Relaxed structures from a DFT study of an adlayer of SiH3 on Si-terminated MnP-type RhSi(011) (axes b < a < c)

They can include metastable forms and reference structures, such as a clean host or a free molecule. Learned potentials proposed many of the starting structures, and made any amorphous part.

A slab (H24Rh48Si56), relaxed in rev-vdW-DF2 with the first 48 atoms held:
128
Lattice="13.2151 0 0 -5.5688 11.9845 0 0 0 25" pbc="T T F"
Si 12.645 1.027 6
Si 5.431 1.414 6
Si 7.949 4.023 6
Si 0.735 4.41 6
Si 3.253 7.019 6
Si 9.255 7.406 6
Si -1.443 10.016 6
Si 4.559 10.403 6
Rh 10.353 0.718 6.726
Rh 1.421 2.201 6.726
Rh 5.657 3.714 6.726
Rh 9.94 5.197 6.726
Rh 0.961 6.71 6.726
Rh 5.244 8.194 6.726
Rh -3.735 9.707 6.726
Rh 0.548 11.19 6.726
Rh 3.475 0.243 6.992
Rh 7.711 1.756 6.992
Rh -1.221 3.239 6.992
Rh 3.015 4.752 6.992
Rh 7.298 6.235 6.992
Rh -1.681 7.748 6.992
Rh 2.602 9.231 6.992
Rh 6.838 10.744 6.992
Si 3.701 2.543 7.718
Si 9.702 2.93 7.718
Si -0.995 5.539 7.718
Si 5.006 5.926 7.718
Si 7.524 8.535 7.718
Si 0.31 8.922 7.718
Si 2.828 11.531 7.718
Si -4.386 11.918 7.718
Si 0.161 2.173 8.795
Si 6.162 2.559 8.795
Si 8.68 5.169 8.795
Si 1.466 5.556 8.795
Si 3.984 8.165 8.795
Si -3.23 8.552 8.795
Si -0.712 11.161 8.795
Si 5.289 11.548 8.795
Rh 6.848 0.35 9.521
Rh 11.084 1.863 9.521
Rh 2.152 3.346 9.521
Rh 6.388 4.859 9.521
Rh -2.544 6.343 9.521
Rh 1.692 7.856 9.521
Rh 5.975 9.339 9.521
Rh -3.004 10.852 9.521
Rh 4.254 1.425 9.772
Rh 8.457 2.954 9.775
Rh -0.446 4.42 9.777
Rh 3.763 5.951 9.778
Rh 8.072 7.415 9.774
Rh -0.938 8.936 9.762
Rh 3.365 10.408 9.779
Rh 7.583 11.942 9.773
Si 9.095 0.733 10.473
Si 1.967 1.074 10.458
Si 4.398 3.729 10.472
Si 10.487 4.062 10.473
Si -0.288 6.728 10.461
Si 5.792 7.059 10.472
Si 8.225 9.724 10.47
Si 1.069 10.063 10.546
Si 11.589 0.691 11.645
Si 0.882 3.308 11.646
Si 6.898 3.691 11.644
Si 9.399 6.302 11.643
Si 2.207 6.694 11.643
Si 4.701 9.305 11.643
Si -2.478 9.682 11.637
Si 5.603 0.289 11.664
Rh 3.235 0.056 12.217
Rh -1.743 7.439 12.23
Rh 7.65 1.464 12.252
Rh 11.754 3.041 12.26
Rh 2.946 4.444 12.261
Rh 7.057 6.038 12.259
Rh 2.365 9.046 12.284
Rh 6.775 10.436 12.255
Rh 0.584 1.029 12.505
Rh 4.959 2.448 12.504
Rh 9.106 4.032 12.516
Rh 0.263 5.454 12.51
Rh 4.41 7.023 12.511
Rh 8.786 8.449 12.506
Rh 4.082 11.443 12.504
Rh -0.293 10.032 12.619
Si 0.464 7.837 13.142
Si -4.219 10.844 13.147
Si 9.848 1.855 13.163
Si 2.675 2.211 13.157
Si 5.151 4.847 13.161
Si -2.021 5.215 13.156
Si 6.497 8.213 13.152
Si 1.834 11.254 13.294
H -1.023 10.11 14.235
Si 0.648 1.712 14.726
Si 5.566 2.795 14.722
Si 9.175 4.725 14.735
Si 0.852 5.805 14.732
Si 4.476 7.718 14.732
Si -3.883 8.793 14.741
Si 4.673 11.783 14.728
H 10.198 1.498 14.781
H 2.204 2.387 14.777
H 5.523 4.495 14.772
H -2.491 5.413 14.775
H 0.799 7.492 14.781
H 6.025 8.401 14.773
H -3.837 10.484 14.769
Si 0.275 10.867 14.951
H 6.929 2.757 15.347
H 6.043 11.748 15.338
H 0.035 2.929 15.351
H 2.215 5.763 15.356
H 8.555 5.944 15.354
H -2.555 8.644 15.414
H 3.861 8.933 15.359
H 5.127 0.051 15.553
H 0.947 0.75 15.84
H 4.567 2.677 15.836
H -0.148 5.661 15.842
H 4.782 6.759 15.845
H 8.284 8.725 15.813
H 9.485 3.775 15.856
H 3.685 11.655 15.851
H 0.629 9.871 16.009

A slab (H24Rh48Si56), relaxed in rev-vdW-DF2 with the first 48 atoms held:
128
Lattice="13.2151 0 0 -5.5688 11.9845 0 0 0 25" pbc="T T F"
Si 12.645 1.027 6
Si 5.431 1.414 6
Si 7.949 4.023 6
Si 0.735 4.41 6
Si 3.253 7.019 6
Si 9.255 7.406 6
Si -1.443 10.016 6
Si 4.559 10.403 6
Rh 10.353 0.718 6.726
Rh 1.421 2.201 6.726
Rh 5.657 3.714 6.726
Rh 9.94 5.197 6.726
Rh 0.961 6.71 6.726
Rh 5.244 8.194 6.726
Rh -3.735 9.707 6.726
Rh 0.548 11.19 6.726
Rh 3.475 0.243 6.992
Rh 7.711 1.756 6.992
Rh -1.221 3.239 6.992
Rh 3.015 4.752 6.992
Rh 7.298 6.235 6.992
Rh -1.681 7.748 6.992
Rh 2.602 9.231 6.992
Rh 6.838 10.744 6.992
Si 3.701 2.543 7.718
Si 9.702 2.93 7.718
Si -0.995 5.539 7.718
Si 5.006 5.926 7.718
Si 7.524 8.535 7.718
Si 0.31 8.922 7.718
Si 2.828 11.531 7.718
Si -4.386 11.918 7.718
Si 0.161 2.173 8.795
Si 6.162 2.559 8.795
Si 8.68 5.169 8.795
Si 1.466 5.556 8.795
Si 3.984 8.165 8.795
Si -3.23 8.552 8.795
Si -0.712 11.161 8.795
Si 5.289 11.548 8.795
Rh 6.848 0.35 9.521
Rh 11.084 1.863 9.521
Rh 2.152 3.346 9.521
Rh 6.388 4.859 9.521
Rh -2.544 6.343 9.521
Rh 1.692 7.856 9.521
Rh 5.975 9.339 9.521
Rh -3.004 10.852 9.521
Rh 4.22 1.387 9.798
Rh 8.444 2.917 9.799
Rh -0.476 4.387 9.794
Rh 3.748 5.909 9.802
Rh 8.04 7.385 9.803
Rh -0.954 8.891 9.759
Rh 3.326 10.38 9.811
Rh 7.581 11.913 9.797
Si 8.26 9.698 10.45
Si 9.117 0.713 10.473
Si 1.946 1.093 10.479
Si 4.428 3.704 10.49
Si 10.456 4.08 10.479
Si -0.26 6.702 10.472
Si 5.754 7.071 10.481
Si 1.012 10.078 10.576
Si 5.703 0.509 11.646
Si 11.713 0.885 11.616
Si 1.011 3.502 11.633
Si 7.007 3.865 11.628
Si 9.508 6.475 11.62
Si 2.321 6.878 11.625
Si 4.785 9.47 11.614
Si -2.287 9.872 11.598
Rh -1.25 3.175 12.448
Rh 7.251 6.16 12.446
Rh -1.718 7.675 12.4
Rh 6.786 10.651 12.376
Rh 3.437 0.168 12.508
Rh 0.781 1.191 12.523
Rh 7.696 1.702 12.458
Rh 5.014 2.7 12.525
Rh 9.299 4.192 12.519
Rh 2.971 4.689 12.465
Rh 0.316 5.697 12.518
Rh 4.592 7.185 12.524
Rh 8.847 8.69 12.502
Rh 2.549 9.179 12.487
Rh 4.164 11.689 12.506
Rh -0.074 10.228 12.817
Si -4.12 10.964 12.973
Si 9.984 1.984 13.149
Si 6.563 8.361 13.143
Si 2.745 2.372 13.209
Si 5.261 4.972 13.169
Si -1.957 5.373 13.183
Si 0.578 7.948 13.172
Si 1.932 11.416 13.242
Si 12.037 2.465 14.646
Si -2.435 7.505 14.604
H -0.322 10.09 14.577
Si 6.208 10.453 14.618
Si -1.602 11.141 14.567
Si 7.199 1.544 14.715
Si 2.326 4.473 14.677
Si 7.311 5.489 14.66
Si 2.607 8.478 14.688
H 10.527 1.769 14.79
H 2.296 2.81 14.836
H 5.81 4.774 14.81
H -2.36 5.811 14.781
H 1.103 7.74 14.81
H 6.183 8.791 14.785
H 1.625 11.871 14.9
H -2.627 10.169 15.126
H -0.471 1.265 15.214
H 9.415 7.543 15.229
H 8.043 4.325 15.272
H 0.968 4.67 15.289
H 3.326 7.305 15.293
H 4.874 10.643 15.286
H 5.885 1.814 15.377
H 4.328 0.041 15.719
H 8.26 1.774 15.75
H -1.454 7.774 15.706
H 7.252 10.689 15.667
H -1.344 3.438 15.774
H 3.322 4.706 15.774
H 7.109 6.49 15.758
H 2.375 9.459 15.8

A slab (H30Rh48Si58), relaxed in rev-vdW-DF2 with the first 48 atoms held:
136
Lattice="13.2151 0 0 -5.5688 11.9845 0 0 0 25" pbc="T T F"
Si 12.645 1.027 6
Si 5.431 1.414 6
Si 7.949 4.023 6
Si 0.735 4.41 6
Si 3.253 7.019 6
Si 9.255 7.406 6
Si -1.443 10.016 6
Si 4.559 10.403 6
Rh 10.353 0.718 6.726
Rh 1.421 2.201 6.726
Rh 5.657 3.714 6.726
Rh 9.94 5.197 6.726
Rh 0.961 6.71 6.726
Rh 5.244 8.194 6.726
Rh -3.735 9.707 6.726
Rh 0.548 11.19 6.726
Rh 3.475 0.243 6.992
Rh 7.711 1.756 6.992
Rh -1.221 3.239 6.992
Rh 3.015 4.752 6.992
Rh 7.298 6.235 6.992
Rh -1.681 7.748 6.992
Rh 2.602 9.231 6.992
Rh 6.838 10.744 6.992
Si 3.701 2.543 7.718
Si 9.702 2.93 7.718
Si -0.995 5.539 7.718
Si 5.006 5.926 7.718
Si 7.524 8.535 7.718
Si 0.31 8.922 7.718
Si 2.828 11.531 7.718
Si -4.386 11.918 7.718
Si 0.161 2.173 8.795
Si 6.162 2.559 8.795
Si 8.68 5.169 8.795
Si 1.466 5.556 8.795
Si 3.984 8.165 8.795
Si -3.23 8.552 8.795
Si -0.712 11.161 8.795
Si 5.289 11.548 8.795
Rh 6.848 0.35 9.521
Rh 11.084 1.863 9.521
Rh 2.152 3.346 9.521
Rh 6.388 4.859 9.521
Rh -2.544 6.343 9.521
Rh 1.692 7.856 9.521
Rh 5.975 9.339 9.521
Rh -3.004 10.852 9.521
Rh 3.751 5.928 9.74
Rh 8.002 7.351 9.72
Rh 3.334 10.387 9.735
Rh 4.213 1.404 9.77
Rh 8.454 2.907 9.782
Rh -0.472 4.412 9.769
Rh -0.938 8.917 9.803
Rh 7.569 11.886 9.781
Si 10.425 4.068 10.428
Si 5.72 7.079 10.445
Si 9.181 0.663 10.527
Si 1.908 1.11 10.459
Si 4.41 3.702 10.541
Si -0.204 6.699 10.529
Si 8.264 9.634 10.547
Si 1.058 10.061 10.517
Si 5.642 0.447 11.564
Si 1.021 3.416 11.635
Si 6.971 3.782 11.568
Si 9.367 6.616 11.555
Si 4.686 9.424 11.587
Si -2.429 9.816 11.587
Si 11.631 0.809 11.654
Si 2.227 6.806 11.687
Rh 3.343 0.18 12.298
Rh 7.719 1.603 12.28
Rh -1.341 3.124 12.273
Rh 3.018 4.575 12.277
Rh -1.722 7.642 12.345
Rh 2.412 9.181 12.282
Rh 7.158 6.096 12.36
Rh 6.755 10.576 12.353
Rh 0.695 1.175 12.467
Rh 9.222 4.139 12.603
Rh 0.303 5.58 12.648
Rh 4.475 7.104 12.565
Rh -0.225 10.16 12.638
Rh 5.056 2.6 12.688
Si -2.023 5.375 12.665
Rh 4.15 11.619 12.737
Rh 8.856 8.693 12.848
Si 6.483 8.298 12.978
Si -4.193 11.036 13.089
Si 1.818 11.321 13.142
Si 5.171 4.921 13.243
Si 9.994 1.985 13.443
Si 2.701 2.394 13.379
Si 0.59 7.948 13.399
Si 6.742 1.618 14.348
H 0.613 5.005 14.337
H 5.178 1.93 14.407
Si -0.494 3.796 14.377
H 9.152 4.204 14.357
Si 7.784 5.113 14.416
H -0.677 9.997 14.367
Si -1.683 11.269 14.399
Si -2.729 7.691 14.489
Si 5.701 10.688 14.458
H 4.107 11.133 14.452
H 8.96 8.314 14.612
H 6.723 0.001 14.677
Si 4.043 6.524 14.813
H 4.94 5.088 14.911
H 6.894 4.064 15.021
H 10.25 6.327 15.064
H 5.491 9.337 15.109
H -2.869 10.589 15.061
H 0.284 2.795 15.158
H -1.518 4.329 15.34
H 2.833 5.862 15.384
H 4.481 0.11 15.492
H 6.336 11.548 15.499
H 8.083 6.033 15.552
H -2.024 8.436 15.575
H 7.292 2.026 15.671
Si 0.992 8.04 15.743
Si 10.127 1.909 15.839
Si 2.637 2.496 15.772
H 4.818 7.142 15.943
H 2.459 8.271 15.978
H 9.4 0.703 16.349
H 11.538 1.813 16.324
H 4.04 2.374 16.293
H 2.113 3.789 16.302
H 0.307 9.234 16.335
H 1.833 1.373 16.356
H 9.513 3.12 16.472
H 0.581 6.822 16.511

A slab (H30Rh48Si58), relaxed in rev-vdW-DF2 with the first 48 atoms held:
136
Lattice="13.2151 0 0 -5.5688 11.9845 0 0 0 25" pbc="T T F"
Si 12.645 1.027 6
Si 5.431 1.414 6
Si 7.949 4.023 6
Si 0.735 4.41 6
Si 3.253 7.019 6
Si 9.255 7.406 6
Si -1.443 10.016 6
Si 4.559 10.403 6
Rh 10.353 0.718 6.726
Rh 1.421 2.201 6.726
Rh 5.657 3.714 6.726
Rh 9.94 5.197 6.726
Rh 0.961 6.71 6.726
Rh 5.244 8.194 6.726
Rh -3.735 9.707 6.726
Rh 0.548 11.19 6.726
Rh 3.475 0.243 6.992
Rh 7.711 1.756 6.992
Rh -1.221 3.239 6.992
Rh 3.015 4.752 6.992
Rh 7.298 6.235 6.992
Rh -1.681 7.748 6.992
Rh 2.602 9.231 6.992
Rh 6.838 10.744 6.992
Si 3.701 2.543 7.718
Si 9.702 2.93 7.718
Si -0.995 5.539 7.718
Si 5.006 5.926 7.718
Si 7.524 8.535 7.718
Si 0.31 8.922 7.718
Si 2.828 11.531 7.718
Si -4.386 11.918 7.718
Si 0.161 2.173 8.795
Si 6.162 2.559 8.795
Si 8.68 5.169 8.795
Si 1.466 5.556 8.795
Si 3.984 8.165 8.795
Si -3.23 8.552 8.795
Si -0.712 11.161 8.795
Si 5.289 11.548 8.795
Rh 6.848 0.35 9.521
Rh 11.084 1.863 9.521
Rh 2.152 3.346 9.521
Rh 6.388 4.859 9.521
Rh -2.544 6.343 9.521
Rh 1.692 7.856 9.521
Rh 5.975 9.339 9.521
Rh -3.004 10.852 9.521
Rh 8.431 2.888 9.677
Rh 8.015 7.364 9.747
Rh 7.579 11.883 9.727
Rh 4.19 1.39 9.775
Rh -0.489 4.392 9.784
Rh 3.763 5.918 9.776
Rh -0.941 8.907 9.776
Rh 3.359 10.389 9.903
Si 9.16 0.724 10.419
Si -0.247 6.697 10.449
Si 4.438 3.658 10.459
Si 10.386 4.084 10.549
Si 5.727 7.129 10.547
Si 1.045 10.058 10.548
Si 1.853 1.114 10.567
Si 8.259 9.649 10.562
Si 7.256 3.901 11.523
Si 5.639 0.486 11.552
Si 11.74 0.818 11.604
Si 1.006 3.437 11.642
Si 9.47 6.571 11.582
Si 2.327 6.897 11.627
Si -2.38 9.841 11.591
Si 4.828 9.389 11.715
Rh 7.758 1.695 12.218
Rh 3.361 0.198 12.349
Rh 3.007 4.622 12.328
Rh -1.675 7.653 12.346
Rh 6.875 10.615 12.281
Rh -1.305 3.153 12.389
Rh 7.267 6.239 12.421
Rh 0.353 5.663 12.481
Rh 4.141 11.574 12.53
Rh 5.066 2.614 12.637
Si 5.35 4.936 12.639
Rh 2.505 9.181 12.603
Rh 4.551 7.152 12.702
Rh -0.147 10.22 12.678
Rh 0.755 1.276 12.794
Rh 9.307 4.258 12.838
Rh 8.928 8.694 12.833
Si -1.898 5.397 13.036
Si 9.966 1.967 13.134
Si -4.173 11.022 13.073
Si 1.85 11.455 13.126
Si 0.549 7.937 13.184
Si 6.576 8.428 13.426
Si 2.812 2.436 13.496
Si 6.811 1.764 14.303
H 5.269 2.085 14.428
H -0.595 10.059 14.425
Si -1.627 11.309 14.45
Si -0.381 2.754 14.504
Si 7.729 5.271 14.524
Si 3.273 5.587 14.454
H 4.127 6.967 14.455
Si -2.667 7.76 14.496
H 6.803 0.131 14.641
H 0.297 1.247 14.553
H 8.968 4.184 14.605
H 9.014 8.322 14.601
H 10.128 1.67 14.749
Si 4.698 11.935 14.756
H 0.788 7.936 14.885
Si 2.134 8.954 14.9
H 0.634 3.729 14.997
H 6.63 4.376 15.041
H -2.864 6.375 15.08
H 2.083 6.017 15.247
H -2.777 10.633 15.162
H 11.611 0.014 15.395
H 4.154 4.824 15.4
H 4.581 0.182 15.493
H 7.449 2.178 15.586
H -1.939 8.493 15.575
H 11.885 2.584 15.652
H 8.07 6.166 15.674
Si 6.136 8.843 15.696
H 1.446 10.034 15.678
H 4.915 9.734 15.75
Si 2.85 2.417 15.912
H 2.936 8.183 15.89
H 3.679 11.875 15.857
H 2.111 1.192 16.366
H 4.249 2.343 16.444
H 7.231 9.593 16.391
H 5.781 7.628 16.497
H 2.208 3.585 16.583

A slab (H30Rh48Si58), relaxed in rev-vdW-DF2 with the first 48 atoms held:
136
Lattice="13.2151 0 0 -5.5688 11.9845 0 0 0 25" pbc="T T F"
Si 12.645 1.027 6
Si 5.431 1.414 6
Si 7.949 4.023 6
Si 0.735 4.41 6
Si 3.253 7.019 6
Si 9.255 7.406 6
Si -1.443 10.016 6
Si 4.559 10.403 6
Rh 10.353 0.718 6.726
Rh 1.421 2.201 6.726
Rh 5.657 3.714 6.726
Rh 9.94 5.197 6.726
Rh 0.961 6.71 6.726
Rh 5.244 8.194 6.726
Rh -3.735 9.707 6.726
Rh 0.548 11.19 6.726
Rh 3.475 0.243 6.992
Rh 7.711 1.756 6.992
Rh -1.221 3.239 6.992
Rh 3.015 4.752 6.992
Rh 7.298 6.235 6.992
Rh -1.681 7.748 6.992
Rh 2.602 9.231 6.992
Rh 6.838 10.744 6.992
Si 3.701 2.543 7.718
Si 9.702 2.93 7.718
Si -0.995 5.539 7.718
Si 5.006 5.926 7.718
Si 7.524 8.535 7.718
Si 0.31 8.922 7.718
Si 2.828 11.531 7.718
Si -4.386 11.918 7.718
Si 0.161 2.173 8.795
Si 6.162 2.559 8.795
Si 8.68 5.169 8.795
Si 1.466 5.556 8.795
Si 3.984 8.165 8.795
Si -3.23 8.552 8.795
Si -0.712 11.161 8.795
Si 5.289 11.548 8.795
Rh 6.848 0.35 9.521
Rh 11.084 1.863 9.521
Rh 2.152 3.346 9.521
Rh 6.388 4.859 9.521
Rh -2.544 6.343 9.521
Rh 1.692 7.856 9.521
Rh 5.975 9.339 9.521
Rh -3.004 10.852 9.521
Rh 8.023 7.383 9.711
Rh 3.347 10.385 9.721
Rh 4.217 1.414 9.798
Rh 8.446 2.889 9.796
Rh -0.477 4.406 9.784
Rh 3.755 5.942 9.768
Rh -0.946 8.904 9.792
Rh 7.561 11.88 9.78
Si 5.733 7.114 10.409
Si 1.91 1.088 10.473
Si 4.39 3.714 10.513
Si 10.414 4.062 10.452
Si -0.223 6.696 10.521
Si 8.263 9.66 10.549
Si 1.074 10.054 10.458
Si 9.186 0.653 10.56
Si 9.392 6.577 11.53
Si 5.622 0.41 11.57
Si 11.637 0.795 11.649
Si 0.988 3.396 11.635
Si 6.936 3.744 11.551
Si 4.76 9.434 11.616
Si -2.443 9.814 11.611
Si 2.198 6.753 11.691
Rh 7.148 6.15 12.193
Rh 2.455 9.129 12.213
Rh 3.349 0.137 12.325
Rh 7.666 1.545 12.34
Rh -1.387 3.11 12.306
Rh 2.998 4.547 12.291
Rh -1.735 7.629 12.383
Rh 6.776 10.583 12.444
Rh 0.696 1.151 12.47
Rh 4.458 7.073 12.501
Rh -0.178 10.128 12.49
Rh 5.016 2.571 12.623
Rh 9.139 4.132 12.592
Rh 0.261 5.547 12.621
Si -2.084 5.356 12.761
Rh 8.853 8.672 12.765
Rh 4.178 11.639 12.752
Si 1.853 11.232 13.02
Si 5.184 4.915 13.137
Si 6.501 8.289 13.151
Si 0.548 7.942 13.334
Si -4.17 11.014 13.272
Si 2.653 2.377 13.375
Si 9.94 2.005 13.472
H 4.977 2.173 14.33
H 0.584 5 14.31
Si 7.568 5.301 14.285
Si 6.527 1.632 14.392
Si -0.538 3.806 14.397
H 8.506 4.031 14.367
Si -2.81 7.64 14.478
H 8.902 8.313 14.526
H 4.295 11.175 14.51
Si 5.945 11.221 14.532
Si -1.908 11.394 14.498
H 6.132 4.612 14.663
Si 4.499 7.653 14.743
H 6.157 8.277 14.746
H -3.54 10.923 14.832
H 6.192 0.289 15.025
H 10.032 6.266 14.982
H 11.914 0.572 15.063
H -1.347 10.132 15.068
H 0.222 2.822 15.219
H -1.543 4.409 15.341
H 4.015 8.91 15.38
H 7.051 2.463 15.519
H 7.758 6.07 15.549
H 3.687 0.398 15.617
H 2.433 6.92 15.61
Si 1.115 7.666 15.597
Si 2.634 2.803 15.743
H -2.165 8.299 15.652
H 6.162 10.281 15.681
H 4.903 6.719 15.846
Si 9.921 2.069 15.882
H 2.174 4.204 15.998
H 4.049 2.738 16.245
H 1.342 8.956 16.325
H 9.25 0.824 16.381
H 9.144 3.25 16.381
H 0.153 6.823 16.375
H 11.261 2.149 16.534
H 1.815 1.873 16.584

A slab (H36Rh48Si60), relaxed in rev-vdW-DF2 with the first 48 atoms held:
144
Lattice="13.2151 0 0 -5.5688 11.9845 0 0 0 25" pbc="T T F"
Si 12.645 1.027 6
Si 5.431 1.414 6
Si 7.949 4.023 6
Si 0.735 4.41 6
Si 3.253 7.019 6
Si 9.255 7.406 6
Si -1.443 10.016 6
Si 4.559 10.403 6
Rh 10.353 0.718 6.726
Rh 1.421 2.201 6.726
Rh 5.657 3.714 6.726
Rh 9.94 5.197 6.726
Rh 0.961 6.71 6.726
Rh 5.244 8.194 6.726
Rh -3.735 9.707 6.726
Rh 0.548 11.19 6.726
Rh 3.475 0.243 6.992
Rh 7.711 1.756 6.992
Rh -1.221 3.239 6.992
Rh 3.015 4.752 6.992
Rh 7.298 6.235 6.992
Rh -1.681 7.748 6.992
Rh 2.602 9.231 6.992
Rh 6.838 10.744 6.992
Si 3.701 2.543 7.718
Si 9.702 2.93 7.718
Si -0.995 5.539 7.718
Si 5.006 5.926 7.718
Si 7.524 8.535 7.718
Si 0.31 8.922 7.718
Si 2.828 11.531 7.718
Si -4.386 11.918 7.718
Si 0.161 2.173 8.795
Si 6.162 2.559 8.795
Si 8.68 5.169 8.795
Si 1.466 5.556 8.795
Si 3.984 8.165 8.795
Si -3.23 8.552 8.795
Si -0.712 11.161 8.795
Si 5.289 11.548 8.795
Rh 6.848 0.35 9.521
Rh 11.084 1.863 9.521
Rh 2.152 3.346 9.521
Rh 6.388 4.859 9.521
Rh -2.544 6.343 9.521
Rh 1.692 7.856 9.521
Rh 5.975 9.339 9.521
Rh -3.004 10.852 9.521
Rh 8.424 2.921 9.711
Rh -0.478 4.376 9.722
Rh 4.22 1.416 9.765
Rh 3.761 5.933 9.764
Rh 8.051 7.41 9.764
Rh -0.947 8.925 9.777
Rh 3.376 10.396 9.766
Rh 7.591 11.91 9.765
Si 9.122 0.738 10.377
Si 10.441 4.096 10.429
Si 1.084 10.064 10.4
Si -0.269 6.691 10.461
Si 1.936 1.08 10.561
Si 4.414 3.715 10.555
Si 5.762 7.061 10.564
Si 8.245 9.692 10.574
Si 5.548 0.374 11.603
Si 11.68 0.716 11.599
Si 1.012 3.373 11.647
Si 6.87 3.84 11.648
Si 4.834 9.32 11.647
Si 9.421 6.385 11.654
Si 2.23 6.716 11.663
Si -2.521 9.799 11.651
Rh 7.623 1.522 12.219
Rh -1.393 3.065 12.227
Rh 3.268 0.133 12.305
Rh 3.033 4.544 12.304
Rh 7.107 6.164 12.305
Rh -1.771 7.534 12.294
Rh 2.448 9.057 12.263
Rh 6.829 10.518 12.313
Rh 9.144 4.074 12.361
Rh 0.238 5.513 12.396
Rh -0.25 10.016 12.411
Rh 4.095 11.488 12.384
Rh 0.644 1.143 12.634
Rh 5.025 2.549 12.622
Rh 4.471 7.141 12.661
Rh 8.851 8.572 12.677
Si 9.871 1.886 13.049
Si 1.796 11.227 13.08
Si -2.092 5.244 13.268
Si 0.494 7.801 13.293
Si 2.749 2.318 13.418
Si 5.207 4.962 13.427
Si 6.579 8.288 13.457
Si -4.213 10.965 13.45
H 0.174 1.099 14.328
H 5.185 2.101 14.323
Si 6.853 2.232 14.309
Si -0.42 2.671 14.308
Si 3.408 8.624 14.333
H 3.938 7.035 14.352
H 8.963 8.042 14.361
Si -2.58 8.211 14.354
H 10.086 1.546 14.632
Si -0.269 10.664 14.632
H 1.41 11.323 14.643
Si 4.622 11.769 14.626
H 7.289 3.593 14.75
H 0.626 3.639 14.766
H 4.517 9.564 14.805
H -2.195 9.603 14.858
H -0.774 11.929 15.235
H 5.944 11.811 15.307
Si 10.127 4.97 15.425
H 7.068 1.356 15.507
H 11.913 2.465 15.502
H 9.68 3.544 15.538
H 8.9 5.819 15.486
H 2.071 6.126 15.517
Si 0.759 6.834 15.451
H -0.307 5.798 15.574
H -2.323 7.411 15.597
H 2.581 8.579 15.582
H 3.56 11.724 15.683
Si 2.645 2.506 15.796
Si 5.426 4.918 15.804
Si 6.485 8.417 15.844
H 0.147 9.768 15.753
Si -4.072 10.964 15.838
H 2.691 3.943 16.198
H 6.721 5.543 16.206
H 6.505 9.839 16.298
H -2.801 11.602 16.297
H 3.819 1.804 16.404
H 1.407 1.917 16.387
H 5.404 3.54 16.378
H 4.309 5.694 16.426
H 7.664 7.721 16.444
H 5.238 7.816 16.404
H -4.092 9.59 16.422
H -5.213 11.74 16.417
H -2.252 5.252 16.635
H 0.639 7.737 16.641
